Relaxed structures: amorphous SiO2/HfO2 with an oxide layer of 75% Al and 25% Mg

Each slab has the added oxide between SiO2 below and HfO2 above. Learned potentials melted, quenched and relaxed it. DFT then relaxed only its middle, for up to 12 steps.

A slab (Al6Hf24Mg2O107Si24), relaxed in r2SCAN:
163
Lattice="10.5 0 0 0 10.5 0 0 0 28" pbc="T T F"
O 7.79 6.24 5.16
O 4.939 6.402 5.212
O 10.41 6.859 5.151
O 6.233 4.165 5.386
O 9.533 4.225 5.491
O 2.525 7.428 5.535
O 0.733 9.463 5.522
O 2.498 0.951 5.701
Si 6.339 5.727 5.716
Si 9.263 5.832 5.743
O 10.414 1.648 5.807
O 7.831 2.153 5.782
O 5.089 1.95 5.944
Si 0.988 7.881 5.871
Si 1.001 0.464 6.149
Si 9.294 2.764 6.216
Si 6.422 2.822 6.253
Si 3.802 6.824 6.327
Si 3.625 1.691 6.612
O 2.949 3.075 7.099
O 6.349 5.993 7.322
O 4.55 7.909 7.293
O 3.467 5.588 7.361
O 9.305 6.053 7.367
O 0.857 7.606 7.473
O 1.061 4.887 7.71
O 0.977 0.293 7.754
O 3.947 0.714 7.846
O 9.174 3.035 7.84
O 6.599 3.22 7.84
O 7.126 8.416 7.797
Si 2.572 4.368 7.973
Si 5.906 7.375 8.028
Si 0.24 6.236 8.103
O 9.079 9.995 8.486
O 6.504 0.295 8.591
Si 7.905 3.385 8.817
Si 7.565 9.588 8.816
Si 0.111 10.318 9.004
Si 4.96 0.537 9.088
O 7.805 4.884 9.377
O 2.571 4.327 9.598
O 5.872 6.816 9.572
O 0.954 9.119 9.606
O 0.336 6.531 9.696
O 4.609 1.819 10.033
O 10.496 0.996 10.074
O 8.183 2.392 10.059
O 4.806 9.762 10.083
Si 6.843 5.729 10.37
O 7.315 9.037 10.448
O 0.094 3.528 10.546
Si 0.768 7.859 10.601
Si 9.665 2.207 10.715
Si 1.6 4.045 10.914
O 6.052 4.583 11.215
Si 5.747 9.206 11.3
Si 3.797 1.958 11.419
O 7.747 6.507 11.401
O 2.127 7.701 11.413
O 2.426 2.771 11.494
O 10.039 8.274 11.522
Al 8.407 8.007 11.794
O 3.286 0.554 12.034
O 4.883 8.049 11.98
O 1.454 5.088 12.125
O 9.312 1.79 12.217
O 4.857 2.607 12.477
O 6.348 10.03 12.542
Si 5.338 4.199 12.592
Al 3.267 8.118 12.608
O 4.091 5.117 12.804
Si 2.464 0.509 13.446
O 0.865 0.663 13.414
Al 2.555 5.516 13.412
O 8.233 8.129 13.523
Si 9.894 1.326 13.637
O 2.822 9.466 13.791
O 6.104 3.977 14.018
O 2.934 7.12 14.054
O 8.831 0.414 14.433
O 3.136 1.491 14.53
O 10.017 2.712 14.492
Hf 6.915 9.631 14.461
Mg 5.03 2.26 14.552
O 2.112 4.769 14.938
O 6.255 0.86 15.031
Al 8.603 7.171 14.969
O 7.295 6.097 15.319
O 5.326 8.456 15.314
Hf 0.201 4.245 15.514
Mg 7.827 1.811 15.65
Al 6.388 4.681 15.618
O 9.915 6.118 15.642
Hf 3.265 8.558 15.626
O 7.957 8.505 15.985
O 4.059 3.092 16.295
Al 3.121 1.492 16.374
O 6.674 3.208 16.511
O 3.904 10.378 16.497
O 1.434 9.213 16.623
O 5.214 5.536 16.683
O 1.394 1.561 16.754
Hf 3.205 5.052 16.796
O 9.205 3.834 16.865
Hf 6.454 7.428 16.931
O 2.995 7.093 17.035
O 8.709 1.052 17.187
O 1.343 4.207 17.18
Hf 10.495 0.185 17.37
Hf 9.433 5.65 17.938
O 7.769 6.582 18.089
O 6.02 8.934 18.119
Hf 5.337 3.111 18.212
O 3.458 1.699 18.308
Hf 4.808 10.42 18.328
O 6.203 1.379 18.45
O 0.484 6.649 18.384
Hf 8.629 2.621 18.521
Hf 1.648 8.19 18.453
Hf 1.63 2.747 18.56
O 3.437 4.255 18.721
O 10.495 1.578 18.846
O 0.095 9.427 18.887
O 7.037 3.93 18.996
O 3.267 9.351 19.039
O 10.156 4.068 19.08
O 1.635 2.824 20.633
O 5.132 2.823 20.633
O 8.633 2.824 20.634
O 1.631 8.074 20.634
O 5.134 8.074 20.637
O 8.633 8.074 20.637
O 1.635 0.099 20.829
O 5.136 0.098 20.829
O 8.633 0.098 20.834
O 1.637 5.349 20.826
O 5.133 5.349 20.83
O 8.634 5.347 20.833
Hf 3.384 4.235 21.118
Hf 6.883 4.235 21.118
Hf 10.385 4.235 21.117
Hf 3.384 9.486 21.118
Hf 6.884 9.485 21.123
Hf 10.384 9.484 21.121
Hf 1.635 1.571 22.216
Hf 5.135 1.57 22.217
Hf 8.634 1.57 22.218
Hf 1.636 6.819 22.216
Hf 5.133 6.82 22.219
Hf 8.635 6.82 22.219
O 3.385 0.423 22.643
O 6.883 0.422 22.648
O 10.385 0.422 22.643
O 3.384 2.863 22.59
O 6.88 2.862 22.589
O 10.385 2.861 22.587
O 3.385 5.672 22.645
O 6.882 5.673 22.643
O 10.387 5.67 22.642
O 3.38 8.113 22.588
O 6.883 8.112 22.594
O 10.384 8.11 22.591

A slab (Al6Hf24Mg2O107Si24), relaxed in r2SCAN:
163
Lattice="10.5 0 0 0 10.5 0 0 0 28" pbc="T T F"
O 7.074 5.351 5.097
O 8.519 3.264 5.168
O 4.987 6.878 5.256
O 9.658 9.838 5.288
O 0.181 1.954 5.436
O 0.359 4.674 5.448
O 5.812 2.971 5.535
O 2.232 6.563 5.526
O 10.15 7.222 5.459
O 7.643 7.976 5.537
O 3.707 4.437 5.571
Si 6.57 6.749 5.747
Si 7.146 3.866 5.765
Si 9.993 3.36 5.859
Si 3.713 6.039 5.919
Si 0.732 6.16 6.028
Si 9.18 8.419 5.964
Si 0.029 0.477 6.088
O 3.584 1.677 6.18
Si 4.358 3.107 6.268
O 1.559 10.446 6.296
Si 2.772 0.63 7.138
O 6.54 6.491 7.335
O 7.267 3.893 7.39
O 9.779 0.637 7.532
O 9.819 3.483 7.47
O 3.912 6.239 7.523
O 9.44 8.628 7.583
O 0.684 6.24 7.658
O 3.672 9.899 7.74
O 4.418 3.445 7.839
Si 8.556 4.02 8.345
Si 5.299 6.483 8.347
O 2.139 1.494 8.366
Si 9.726 9.904 8.608
O 8.817 5.601 8.668
O 5.317 8.062 8.838
Si 10.283 6.174 9.067
Si 4.278 9.284 9.11
Si 4.403 3.971 9.351
O 5.465 5.22 9.375
O 8.367 10.049 9.47
O 0.533 10.229 9.546
Si 1.36 1.15 9.733
O 8.455 3.102 9.683
O 2.977 4.587 9.746
O 4.825 0.086 9.948
O 9.83 7.418 10.049
O 3.129 8.593 9.993
O 0.532 5.154 10.11
O 0.471 2.438 10.171
O 4.659 2.747 10.448
O 2.53 1.01 10.832
Si 9.5 2.622 10.841
Si 4.144 1.211 10.899
Si 1.977 5.181 10.855
Si 8.301 10.341 11.054
O 2.196 6.7 11.327
O 4.811 6.925 11.297
O 9.325 1.087 11.392
Si 3.411 7.76 11.366
Si 9.055 7.504 11.526
O 6.896 0.262 11.621
O 7.469 7.031 11.553
O 9.08 9.123 11.801
O 9.153 3.557 12.121
O 2.303 4.323 12.219
Si 6.063 6.536 12.269
O 6.18 4.88 12.394
O 4.433 1.238 12.509
O 3.479 8.786 12.572
O 9.843 6.801 12.709
Mg 4.849 3.21 12.931
Al 7.62 4.017 12.998
Mg 10.416 0.376 13.157
Al 6.955 0.869 13.267
O 6.683 2.585 13.385
O 0.532 2.227 13.505
O 5.694 7.074 13.721
Si 2.303 4.813 13.805
O 1.858 0.147 13.906
O 8.543 0.276 13.897
Hf 3.885 10.149 13.934
Al 10.085 3.616 14.065
O 3.193 6.079 14.102
O 8.62 4.665 14.257
O 0.766 4.982 14.281
O 6.061 10.208 14.279
O 3.129 3.546 14.567
Hf 9.482 6.731 14.708
O 7.924 7.821 14.692
Al 7.686 9.527 14.831
Al 4.445 6.968 14.904
Hf 1.762 1.794 15.131
O 10.44 8.33 15.419
O 3.857 8.584 15.377
O 3.581 0.777 15.639
O 10.424 2.961 15.735
O 4.833 5.998 16.415
O 8.207 9.926 16.495
O 9.348 5.726 16.646
O 1.256 0.493 16.679
Hf 3.673 4.315 16.936
O 1.925 5.582 16.903
Hf 10.263 9.491 17.02
Hf 3.293 9.659 17.021
O 2.181 2.963 17.082
Hf 0.299 4.311 17.153
O 5.338 10.136 17.256
O 1.592 8.563 17.536
O 5.005 3.017 17.572
Al 6.987 9.597 17.698
O 6.896 7.88 18.006
O 3.821 7.979 18.321
O 9.504 8.273 18.306
Hf 8.701 6.555 18.408
Hf 5.369 6.656 18.381
Hf 1.982 6.868 18.448
Hf 5.254 1.286 18.457
Hf 1.315 1.585 18.524
O 0.057 3.058 18.619
O 3.367 0.537 18.738
O 3.624 5.344 18.797
O 0.074 0.137 18.898
O 6.986 0.323 18.945
O 6.972 5.476 18.904
O 0.125 5.74 18.884
O 1.766 1.443 20.556
O 5.271 1.44 20.555
O 8.768 1.443 20.559
O 1.765 6.694 20.557
O 5.27 6.69 20.553
O 8.771 6.691 20.553
O 5.269 4.162 20.746
O 5.27 9.412 20.749
O 8.768 9.414 20.749
O 1.769 4.164 20.752
O 8.77 4.163 20.754
O 1.768 9.415 20.754
Hf 0.017 0.029 21.041
Hf 3.519 0.027 21.038
Hf 7.019 0.029 21.04
Hf 0.019 5.279 21.041
Hf 3.519 5.278 21.037
Hf 7.02 5.277 21.035
Hf 1.769 2.691 22.141
Hf 5.269 2.692 22.139
Hf 8.768 2.691 22.145
Hf 1.768 7.942 22.142
Hf 5.269 7.94 22.139
Hf 8.768 7.941 22.139
O 0.018 1.397 22.516
O 3.518 1.395 22.51
O 7.019 1.397 22.515
O 0.017 6.646 22.516
O 3.521 6.644 22.511
O 7.02 6.646 22.509
O 0.019 3.84 22.569
O 3.52 3.837 22.564
O 7.015 3.839 22.566
O 0.016 9.089 22.567
O 3.52 9.086 22.565
O 7.018 9.088 22.566

A slab (Al6Hf24Mg2O107Si24), relaxed in r2SCAN:
163
Lattice="10.5 0 0 0 10.5 0 0 0 28" pbc="T T F"
O 1.726 0.815 5.223
O 8.563 4.352 5.277
O 9.904 9.843 5.344
O 4.494 1.259 5.422
O 8.873 7.211 5.356
O 7.326 1.817 5.547
O 9.898 2.016 5.581
O 2.766 3.223 5.604
O 5.592 3.574 5.828
Si 0.227 0.651 5.885
Si 2.967 1.622 5.915
Si 8.208 5.837 5.933
O 6.58 5.995 5.886
Si 8.563 2.838 5.963
Si 5.797 2.002 6.09
O 1.761 5.754 6.109
Si 9.53 8.482 6.172
Si 2.728 4.519 6.558
Si 5.654 4.928 6.694
O 0.451 7.987 6.726
O 4.114 5.325 6.819
Si 1.43 6.865 7.26
O 8.553 8.902 7.385
O 0.432 0.506 7.501
O 2.876 1.287 7.51
O 8.64 5.703 7.504
O 8.455 3.114 7.576
O 5.712 1.647 7.661
O 2.737 7.598 7.891
O 2.188 3.916 7.973
O 6.353 4.644 8.14
Si 7.969 4.474 8.35
Si 1.719 0.686 8.485
O 0.811 6.047 8.512
O 6.681 10.021 8.803
Si 8.082 9.222 8.883
O 2.352 9.868 8.995
Si 6.002 0.983 9.092
Si 1.879 4.969 9.163
Si 2.678 8.356 9.323
O 9.528 9.536 9.569
O 1.118 1.478 9.793
O 6.959 2.081 9.832
O 8.609 4.542 9.809
O 3.283 5.511 9.816
O 7.577 7.942 9.831
O 4.772 0.59 10.077
O 1.357 7.95 10.187
O 4.001 8.467 10.201
Si 0.024 8.755 10.621
O 1.336 4.492 10.654
Mg 10.014 5.336 10.853
Si 0.275 1.136 11.145
O 9.237 1.718 11.081
Si 4.284 9.839 11.069
O 9.711 7.418 11.192
Si 7.72 2.244 11.257
Si 3.035 4.745 11.275
Si 8.058 7.684 11.36
O 3.792 3.394 11.503
O 0.362 10.039 11.518
O 3.047 10.426 11.919
O 7.516 6.311 12.032
O 7.431 3.644 12.08
O 5.416 9.354 12.079
O 6.808 1.291 12.226
O 8.048 8.993 12.276
O 0.87 1.838 12.475
O 3.053 5.753 12.516
Mg 4.958 2.375 12.593
Al 6.791 10.102 12.712
Si 7.972 4.975 12.847
O 9.628 4.929 12.857
Al 2.998 0.096 13.655
O 4.533 0.94 13.934
Si 0.39 1.454 13.997
O 9.977 0.133 14.057
O 4.637 4.014 14.194
Al 3.284 5.301 14.158
Al 10.436 4.378 14.388
O 7.48 5.006 14.384
O 2.761 9.066 14.474
O 6.987 10.231 14.463
O 10.095 2.696 14.614
O 1.882 1.203 14.697
O 1.685 4.643 14.65
Al 8.711 9.921 14.965
Al 5.517 0.4 15.301
O 6.194 2.06 15.603
Si 5.154 3.342 15.555
O 3.252 6.345 15.645
O 8.536 8.309 15.587
O 9.906 5.198 15.866
Hf 7.865 5.24 16.323
Hf 2.469 8.604 16.284
O 3.969 0.109 16.396
O 3.828 2.985 16.445
O 8.95 0.275 16.58
Hf 1.771 5.271 16.64
O 5.926 4.224 16.682
O 6.175 6.878 16.776
O 1.065 7.172 16.842
Hf 2.339 1.514 16.907
O 1.306 10.211 16.904
O 1.208 3.256 16.976
O 6.378 10.275 16.952
Hf 7.483 8.372 17.215
Hf 7.608 1.63 17.291
O 8.454 3.506 17.266
O 8.464 6.512 17.764
O 3.752 8.48 17.888
O 3.451 5.167 18.107
Hf 4.887 6.759 18.295
Hf 4.808 10.317 18.305
Hf 10.242 10.378 18.31
Hf 10.215 3.24 18.352
Hf 4.71 3.53 18.381
Hf 10.245 7.12 18.419
O 3.615 1.557 18.522
O 8.954 8.817 18.514
O 8.977 1.553 18.737
O 6.145 1.75 18.71
O 0.556 5.17 18.68
O 0.96 1.585 18.764
O 6.068 8.581 18.879
O 0.907 8.713 18.941
O 5.957 5.103 18.951
O 4.941 3.394 20.489
O 10.191 3.394 20.483
O 4.939 6.897 20.489
O 10.189 6.896 20.485
O 4.938 10.395 20.49
O 10.189 10.394 20.484
O 2.22 3.395 20.683
O 7.468 3.396 20.686
O 2.218 6.895 20.683
O 7.466 6.898 20.687
O 2.217 10.395 20.684
O 7.466 10.396 20.687
Hf 1.106 1.645 20.967
Hf 6.355 1.646 20.975
Hf 1.107 5.143 20.968
Hf 6.357 5.146 20.973
Hf 1.105 8.645 20.968
Hf 6.353 8.646 20.977
Hf 3.692 3.394 22.073
Hf 8.944 3.395 22.071
Hf 3.689 6.894 22.074
Hf 8.942 6.896 22.071
Hf 3.689 10.395 22.074
Hf 8.942 10.395 22.071
O 4.986 1.645 22.446
O 10.237 1.646 22.439
O 4.986 5.144 22.444
O 10.238 5.143 22.439
O 4.985 8.645 22.449
O 10.237 8.646 22.442
O 2.545 1.646 22.497
O 7.797 1.646 22.5
O 2.546 5.145 22.497
O 7.798 5.148 22.499
O 2.544 8.645 22.495
O 7.797 8.647 22.5

A slab (Al6Hf24Mg2O107Si24), relaxed in r2SCAN:
163
Lattice="10.5 0 0 0 10.5 0 0 0 28" pbc="T T F"
O 9.453 1.031 5.203
O 2.692 1.472 5.216
O 0.976 9.902 5.195
O 3.265 4.152 5.438
O 9.105 8.671 5.402
O 3.424 9.337 5.389
O 4.354 6.725 5.462
O 8.498 3.562 5.585
Si 9.963 10.041 5.715
O 0.69 3.065 5.834
Si 2.359 10.477 5.811
O 5.934 4.643 5.873
O 8.193 6.123 5.929
Si 9.647 2.476 5.998
Si 2.338 2.895 5.966
Si 4.397 5.188 6.076
Si 4.208 8.184 6.209
Si 7.524 4.675 6.313
Si 8.807 7.499 6.535
O 5.645 8.907 6.487
O 9.979 10.101 7.337
O 2.252 0.192 7.443
O 10.143 7.243 7.398
O 2.799 2.696 7.523
O 9.347 2.107 7.561
O 3.961 5.355 7.645
O 3.351 7.867 7.562
O 7.769 8.031 7.642
O 7.481 0.161 7.689
Si 6.704 9.219 7.672
O 7.533 4.379 7.9
Si 9.003 0.622 8.119
Si 2.952 1.328 8.387
Si 3.072 6.487 8.397
O 1.5 6.109 8.53
O 4.458 0.77 8.651
Si 0.196 6.975 8.87
O 5.995 9.233 9.146
Si 7.501 3.41 9.201
O 7.795 1.836 9.311
O 9.779 0.398 9.61
O 1.969 1.302 9.712
O 9.701 6.089 9.748
O 0.519 8.264 9.808
Si 5.009 10.307 9.85
O 6.019 3.509 9.887
O 3.646 6.797 9.888
O 8.661 3.881 10.306
Si 0.621 0.797 10.445
O 3.853 9.416 10.551
O 5.637 0.909 10.86
Si 9.443 5.115 10.987
Mg 8.617 1.765 11.058
Si 3.661 7.871 11.113
Si 5.777 2.514 11.156
Si 0.756 8.447 11.417
O 0.001 1.852 11.492
O 0.853 10.098 11.592
O 0.31 4.612 11.725
O 2.173 7.825 11.804
O 4.564 3.071 12.023
O 7.135 2.606 12.092
O 8.499 5.83 12.078
O 4.749 7.569 12.223
O 10.07 7.884 12.347
O 7.457 8.267 12.664
Si 8.646 7.253 12.898
Si 1.045 4.248 13.125
O 2.446 5.076 13.288
Al 5.846 8.395 13.275
O 1.489 2.675 13.376
O 5.557 10.137 13.437
Hf 0.177 1.02 13.476
O 8.797 1.282 13.537
Al 4.691 3.027 13.71
Al 7.64 2.53 13.774
O 3.676 1.595 14.179
O 0.087 4.617 14.377
Si 4.496 0.157 14.498
O 8.614 6.8 14.458
O 0.574 9.918 14.547
O 6.096 2.466 14.598
O 4.686 4.543 14.661
O 3.391 9.515 14.71
Si 3.156 5.129 14.757
O 8.105 3.806 14.897
O 5.524 7.631 14.943
Al 2.256 2.188 15.12
Al 9.096 5.267 15.077
O 2.938 6.569 15.441
O 0.526 1.774 15.467
O 2.478 3.858 15.58
Al 3.816 8.105 15.623
O 5.209 0.494 15.909
Hf 6.395 3.479 16.368
Hf 0.912 10.322 16.421
Mg 0.635 3.941 16.475
O 9.948 5.671 16.624
O 2.583 1.23 16.658
Hf 6.435 7.079 16.716
O 7.411 5.254 16.756
O 10.313 8.585 16.869
O 2.349 8.671 16.881
O 7.562 8.845 16.892
O 7.317 1.786 17.041
O 4.96 8.575 17.188
Hf 6.326 10.394 17.343
Hf 1.027 7.008 17.377
O 1.816 5.194 17.498
O 4.957 6.001 17.485
O 4.738 3.252 17.599
O 9.983 0.334 17.858
O 9.945 3.439 17.979
Hf 3.515 1.738 18.362
Hf 3.512 5.058 18.427
Hf 8.84 5.26 18.391
Hf 8.989 8.77 18.371
Hf 8.821 1.886 18.461
Hf 3.516 8.987 18.543
O 4.854 0.176 18.675
O 7.605 7.041 18.735
O 10.178 6.981 18.841
O 2.283 0.015 18.941
O 2.6 7.096 18.92
O 2.504 3.338 19.014
O 7.615 3.624 18.963
O 7.693 10.465 18.967
O 3.578 1.766 20.578
O 8.829 1.765 20.58
O 3.578 5.259 20.576
O 8.827 5.262 20.581
O 3.576 8.765 20.573
O 8.825 8.763 20.579
O 1.05 1.768 20.774
O 6.3 1.761 20.768
O 1.048 5.264 20.772
O 6.299 5.257 20.773
O 1.048 8.765 20.774
O 6.298 8.759 20.77
Hf 2.164 0.016 21.06
Hf 7.415 0.011 21.061
Hf 2.167 3.516 21.062
Hf 7.417 3.51 21.061
Hf 2.162 7.013 21.058
Hf 7.413 7.009 21.061
Hf 4.832 1.759 22.161
Hf 10.081 1.765 22.165
Hf 4.829 5.257 22.162
Hf 10.08 5.262 22.165
Hf 4.827 8.759 22.159
Hf 10.077 8.762 22.164
O 3.534 0.011 22.533
O 8.783 0.013 22.536
O 3.537 3.514 22.537
O 8.786 3.513 22.538
O 3.532 7.014 22.529
O 8.782 7.016 22.536
O 0.725 0.015 22.585
O 5.976 0.01 22.583
O 0.729 3.516 22.591
O 5.979 3.506 22.587
O 0.725 7.012 22.587
O 5.973 7.008 22.585

A slab (Al6Hf24Mg2O107Si24), relaxed in r2SCAN:
163
Lattice="10.5 0 0 0 10.5 0 0 0 28" pbc="T T F"
O 9.097 1.572 5.063
O 8.231 4.339 5.152
O 7.171 6.848 5.153
O 8.261 9.441 5.209
O 0.413 10.182 5.452
Si 9.341 0.075 5.714
O 5.529 4.785 5.824
Si 7.1 5.345 5.834
Si 7.196 8.347 5.841
O 3.192 10.084 5.804
Si 8.939 3.014 5.855
O 5.653 8.899 5.859
O 5.599 0.946 6.037
O 2.897 3.779 6.276
O 10.487 3.394 6.366
Si 4.717 10.113 6.424
Si 1.708 10.411 6.436
O 1.726 1.472 6.875
O 7.702 2.66 6.879
Si 1.526 3.075 6.94
Si 4.393 4.19 6.882
Si 6.295 1.896 7.176
O 9.164 0.213 7.332
O 7.541 5.536 7.393
O 7.702 8.119 7.37
O 5.116 2.912 7.578
O 1.435 9.415 7.692
O 4.487 10.1 8.033
O 4.138 5.215 8.115
Si 7.386 6.855 8.337
O 6.744 0.899 8.367
O 1.603 3.578 8.473
Si 8.28 0.438 8.652
O 5.848 6.997 8.836
O 0.62 6.073 9.208
O 9.114 1.654 9.277
Si 1.464 9.441 9.319
Si 5.056 5.693 9.364
O 8.585 6.858 9.398
Si 0.865 4.513 9.574
Si 4.329 9.75 9.62
O 0.212 8.538 9.735
O 2.945 8.901 9.746
O 8.094 9.79 9.815
O 9.852 4.045 9.926
O 6.304 4.771 9.888
Si 10.085 7.085 9.952
O 1.2 0.372 10.062
O 5.611 9.053 10.292
Si 9.183 2.687 10.483
O 4.134 0.524 10.582
O 4.142 5.894 10.645
O 4.836 2.914 10.729
O 1.883 4.445 10.812
O 7.677 2.904 11.037
Si 7.043 9.322 10.991
Si 6.25 3.671 11.06
Si 1.005 1.087 11.523
Si 3.965 1.793 11.525
O 10.242 2.114 11.553
Si 2.891 5.459 11.555
O 9.933 6.948 11.573
O 7.458 7.894 11.686
O 2.383 1.922 11.821
O 2.168 6.846 11.888
O 6.947 10.436 12.154
O 6.056 4.12 12.621
Si 8.706 7.342 12.574
O 0.678 0.077 12.705
O 3.318 4.695 12.938
O 4.689 1.809 13.02
O 8.55 6.058 13.532
Al 1.674 6.947 13.489
O 9.075 8.637 13.532
Si 5.643 2.998 13.717
Al 6.773 0.469 13.759
Al 10.491 9.632 13.932
O 6.907 2.132 14.178
O 1.249 8.447 14.186
O 0.956 5.559 14.267
O 3.197 6.898 14.604
Al 9.709 5.507 14.749
O 3.034 0.086 14.811
Hf 2.938 4.812 14.858
O 4.844 3.638 15.01
O 6.7 9.953 15.122
Hf 2.886 8.748 15.367
Mg 8.312 8.703 15.435
O 1.975 3.154 15.477
Al 2.677 1.547 15.639
O 10.035 10.075 15.553
O 9.617 4.008 15.658
O 9.545 6.917 15.856
O 4.003 1.67 16.808
O 3.878 5.25 16.803
O 4.336 8.604 16.843
Mg 5.712 10.392 16.833
O 1.464 1.205 16.936
O 6.974 8.096 16.946
Hf 0.17 3.177 17.028
O 1.661 8.606 16.981
O 6.574 1.79 17.082
O 6.493 5.102 17.089
Hf 5.262 3.337 17.153
O 1.085 5.216 17.216
Al 0.134 10.416 17.225
Hf 5.339 6.821 17.376
Hf 0.142 7.115 17.461
O 9.589 1.319 17.637
O 9.688 9.005 17.902
O 9.098 3.61 18.355
Hf 7.886 1.75 18.544
Hf 2.79 1.517 18.6
Hf 2.625 5.102 18.552
Hf 7.823 5.063 18.628
Hf 7.933 8.465 18.635
O 3.901 3.4 18.661
O 9.095 6.639 18.657
Hf 2.904 8.726 18.677
O 3.91 6.871 18.784
O 3.979 10.388 18.799
O 1.388 3.261 18.935
O 7.053 10.322 18.889
O 1.372 10.318 19.03
O 6.591 3.385 19.082
O 6.533 6.843 19.098
O 1.426 6.922 19.114
O 2.533 1.591 20.713
O 7.785 1.599 20.72
O 2.535 5.095 20.715
O 7.785 5.089 20.72
O 2.535 8.593 20.719
O 7.784 8.593 20.719
O 0.006 1.593 20.909
O 5.257 1.594 20.909
O 0.007 5.094 20.911
O 5.257 5.092 20.913
O 0.006 8.594 20.913
O 5.258 8.592 20.914
Hf 1.121 3.344 21.195
Hf 6.375 3.343 21.205
Hf 1.123 6.844 21.201
Hf 6.372 6.842 21.203
Hf 1.122 10.343 21.199
Hf 6.372 10.345 21.201
Hf 3.785 1.591 22.299
Hf 9.038 1.593 22.304
Hf 3.785 5.091 22.301
Hf 9.038 5.092 22.304
Hf 3.786 8.592 22.302
Hf 9.037 8.593 22.303
O 2.491 3.344 22.669
O 4.933 3.341 22.727
O 7.742 3.346 22.683
O 10.186 3.342 22.724
O 2.491 6.843 22.676
O 4.933 6.841 22.727
O 7.742 6.844 22.676
O 10.184 6.843 22.727
O 2.491 10.347 22.674
O 4.932 10.342 22.725
O 7.742 10.347 22.674
O 10.184 10.343 22.727

A slab (Al6Hf24Mg2O107Si24), relaxed in r2SCAN:
163
Lattice="10.5 0 0 0 10.5 0 0 0 29" pbc="T T F"
O 8.393 4.509 5.471
O 8.244 7.063 5.461
O 7.973 9.884 5.546
O 0.347 5.81 5.682
O 7.394 2.097 5.813
O 5.726 4.216 5.946
O 3.001 4.612 5.975
Si 9.213 5.822 5.997
O 9.852 1.128 6.149
Si 7.237 3.66 6.25
Si 8.248 0.815 6.322
Si 8.273 8.459 6.303
O 0.649 3.451 6.393
Si 1.443 4.853 6.486
O 4.195 2.248 6.582
Si 4.308 3.884 6.669
O 9.821 8.393 6.739
Si 0.405 1.994 7.029
O 1.873 1.411 7.28
O 1.326 9.439 7.549
O 9.158 5.789 7.624
Si 3.43 1.327 7.67
O 7.431 8.527 7.718
O 3.8 10.243 7.774
O 7.784 0.582 7.876
O 7.485 3.846 7.863
O 1.698 5.361 8.016
Si 0.031 8.687 8.142
O 4.382 4.26 8.273
O 3.086 7.684 8.337
O 10.147 2.132 8.425
Si 2.68 9.255 8.397
Si 8.338 4.94 8.72
Si 7.905 9.722 8.756
Si 1.965 6.646 8.955
O 0.535 7.417 9.012
O 3.798 1.893 9.142
O 9.495 9.501 9.086
Si 4.494 3.278 9.615
Si 10.305 2.988 9.729
O 1.311 3.536 9.73
O 7.568 5.954 9.719
O 9.28 4.183 9.772
O 2.513 9.703 9.956
O 6.997 9.8 10.078
O 5.849 2.991 10.503
O 2.124 6.006 10.464
O 3.598 3.936 10.766
Si 2.099 4.423 10.833
O 9.355 7.562 11.03
O 10.14 2.09 11.071
Si 8.08 6.607 11.146
Si 2.165 10.093 11.496
O 6.867 7.622 11.611
Si 7.031 9.228 11.612
O 2.157 1.242 11.717
O 0.69 9.654 11.828
Si 0.939 2.226 12.072
Si 5.911 3.339 12.132
O 1.437 3.792 12.212
Al 9.849 8.688 12.231
O 5.395 4.854 12.319
O 8.401 5.575 12.3
O 8.415 9.84 12.261
O 3.242 9.427 12.499
O 5.789 9.735 12.504
O 7.472 3.154 12.739
Mg 8.504 1.307 12.909
O 5.153 2.308 13.148
O 0.094 1.794 13.396
Si 4.555 9.167 13.403
Al 7.836 4.723 13.633
Al 4.888 5.826 13.672
O 4.606 7.604 13.893
O 10.176 8.084 13.853
O 7.5 0.838 14.535
O 6.414 5.446 14.499
O 3.466 5.301 14.667
O 4.603 10.154 14.746
O 1.803 0.165 14.849
Si 0.634 1.246 14.853
Hf 5.653 1.603 14.93
O 9.921 0.232 15.184
O 8.683 4.691 15.169
Hf 0.253 8.809 15.469
O 3.763 2.053 15.736
O 0.865 2.623 15.663
O 2.262 8.367 15.74
Al 8.264 0.192 16.026
O 6.585 3.077 16.048
Hf 2.699 3.719 15.994
Hf 3.654 6.878 16.25
Hf 3.215 10.168 16.346
Mg 9.957 3.895 16.369
Hf 6.979 5.101 16.41
O 8.828 9.062 16.505
O 5.661 6.691 16.708
O 1 4.983 16.799
O 6.679 0.685 16.914
O 3.902 4.91 17.003
O 0.035 7.418 17.08
O 9.12 1.421 17.207
O 4.331 8.627 17.219
Al 7.568 2.363 17.462
O 1.534 0.37 17.615
O 8.476 3.968 17.713
Si 0.972 6.264 17.818
O 2.481 6.758 17.938
O 4.055 0.514 18.004
O 2.571 3.144 18.071
O 7.769 6.417 18.087
O 6.028 4.314 18.236
Al 10.406 0.827 18.293
Hf 8.929 8.096 18.307
Hf 5.652 7.736 18.54
O 7.207 9.104 18.595
Hf 5.956 0.451 18.864
Hf 4.125 4.317 18.893
Hf 2.627 1.471 19.074
O 7.129 2.061 19.111
O 9.97 9.78 19.083
O 0.195 6.131 19.259
Hf 7.538 4.736 19.399
O 4.554 2.363 19.5
O 4.719 6.17 19.471
O 0.563 1.87 19.553
O 5.128 9.287 19.84
O 6.961 6.488 20.532
O 9.093 7.794 20.602
O 8.646 3.839 20.86
O 3.448 4.143 21.023
O 6.079 0.762 21.132
O 5.976 4.209 21.142
O 3.515 7.613 21.147
Hf 9.873 9.673 21.097
O 3.465 0.764 21.183
O 8.786 0.866 21.16
Hf 0.024 6.232 21.349
O 0.694 4.236 21.366
Hf 4.955 2.49 21.518
Hf 5.061 6.023 21.549
Hf 10.123 2.434 21.625
O 0.766 0.577 21.69
O 0.787 8.181 21.896
Hf 4.862 9.703 21.861
Hf 7.637 7.445 22.22
O 5.661 7.972 22.35
Hf 7.548 4.137 22.544
O 8.94 5.869 22.556
Hf 7.415 0.823 22.697
Hf 2.241 4.239 22.668
O 8.376 9.344 22.659
Hf 2.341 0.96 22.829
Hf 2.482 7.586 22.805
O 6.309 2.576 23.027
O 6.51 5.811 23.046
O 3.588 2.56 23.059
O 3.667 5.851 23.068
O 1.212 5.995 23.11
O 8.784 2.493 23.178
O 1.111 2.569 23.231
O 3.042 9.541 23.254
O 5.799 10.38 23.436
